Relaxed surfaces of La3BeInS7 (P63)

Miller indices refer to the conventional cell with roughly a = 10.2 Å, c = 6.2 Å. A slab's termination, or an adsorbate's site, needn't be the most stable one. Unless it was free, the lattice is the bulk crystal's, which may come from another functional.

A (10-10) slab (2 Be, 2 In, 6 La and 14 S atoms), relaxed in r2SCAN with the first 10 atoms held:
24
Lattice="6.2122 0 0 0 10.2015 0 0 0 24.4748" pbc="T T F"
Be 2.558 5.101 10.765
S 4.711 5.101 10.765
La 3.102 9.633 11.307
S 1.748 6.962 11.428
S 1.748 3.596 12.045
S 4.854 1.505 12.43
S 4.854 8.34 13.047
La 6.208 5.669 13.168
S 1.605 0 13.71
Be 5.664 0 13.71
In 4.671 10.036 8.27
S 3.71 7.886 8.436
S 1.636 4.693 8.826
S 3.63 1.805 8.975
La 0.155 6.931 9.192
S 0.618 9.916 9.44
La 0.022 2.688 10.052
La 3.128 2.413 14.423
S 3.724 5.386 15.035
La 3.261 8.371 15.283
S 0.524 3.296 15.5
S 4.742 0.407 15.649
S 0.604 7.417 16.038
In 1.565 5.266 16.205

A (10-10) slab (2 Be, 2 In, 6 La and 14 S atoms), relaxed in r2SCAN with the first 12 atoms held:
24
Lattice="6.2122 0 0 0 10.2015 0 0 0 24.4748" pbc="T T F"
In 4.671 10.036 7.02
S 3.71 7.886 7.186
S 1.636 4.693 7.576
S 3.63 1.805 7.725
La 0.155 6.931 7.942
S 0.618 9.916 8.19
La 0.022 2.688 8.802
Be 2.558 5.101 9.515
S 4.711 5.101 9.515
La 3.102 9.633 10.057
S 1.748 6.962 10.178
S 1.748 3.596 10.795
S 4.908 1.431 11.134
S 4.964 8.265 11.622
La 6.151 5.559 11.908
S 1.646 10.128 12.439
Be 5.681 10.162 12.454
La 3.163 2.313 13.152
S 3.821 5.252 13.817
La 3.336 8.229 13.874
S 0.61 3.132 14.349
S 4.773 0.283 14.355
S 0.666 7.306 14.633
In 1.613 5.16 14.906

A (10-10) slab with CO added as an adsorbate (2 Be, 1 C, 2 In, 6 La, 1 O and 14 S atoms), relaxed in r2SCAN with the first 12 atoms held:
26
Lattice="6.2122 0 0 0 10.2015 0 0 0 24.4748" pbc="T T F"
In 4.671 10.036 7.02
S 3.71 7.886 7.186
S 1.636 4.693 7.576
S 3.63 1.805 7.725
La 0.155 6.931 7.942
S 0.618 9.916 8.19
La 0.022 2.688 8.802
Be 2.558 5.101 9.515
S 4.711 5.101 9.515
La 3.102 9.633 10.057
S 1.748 6.962 10.178
S 1.748 3.596 10.795
S 4.899 1.436 11.134
S 4.972 8.267 11.614
La 6.149 5.564 11.908
S 1.638 10.141 12.428
Be 5.684 10.16 12.439
La 3.148 2.312 13.151
S 3.808 5.245 13.8
La 3.325 8.22 13.877
S 4.778 0.289 14.348
S 0.601 3.125 14.369
S 0.648 7.292 14.612
In 1.612 5.152 14.911
C 4.328 8.269 16.569
O 4.814 8.459 17.567

A (10-10) slab with CO added as an adsorbate (2 Be, 1 C, 2 In, 6 La, 1 O and 14 S atoms), relaxed in r2SCAN with the first 12 atoms held:
26
Lattice="6.2122 0 0 0 10.2015 0 0 0 24.4748" pbc="T T F"
In 4.671 10.036 7.02
S 3.71 7.886 7.186
S 1.636 4.693 7.576
S 3.63 1.805 7.725
La 0.155 6.931 7.942
S 0.618 9.916 8.19
La 0.022 2.688 8.802
Be 2.558 5.101 9.515
S 4.711 5.101 9.515
La 3.102 9.633 10.057
S 1.748 6.962 10.178
S 1.748 3.596 10.795
S 4.921 1.419 11.127
S 4.962 8.263 11.612
La 6.148 5.588 11.891
Be 5.692 10.145 12.443
S 1.656 10.112 12.452
La 3.187 2.294 13.157
S 3.84 5.215 13.792
La 3.319 8.209 13.896
S 4.815 0.264 14.345
S 0.727 2.96 14.59
S 0.645 7.187 14.557
In 1.642 5.067 14.91
C 2.149 9.637 16.114
O 1.681 0.051 16.93
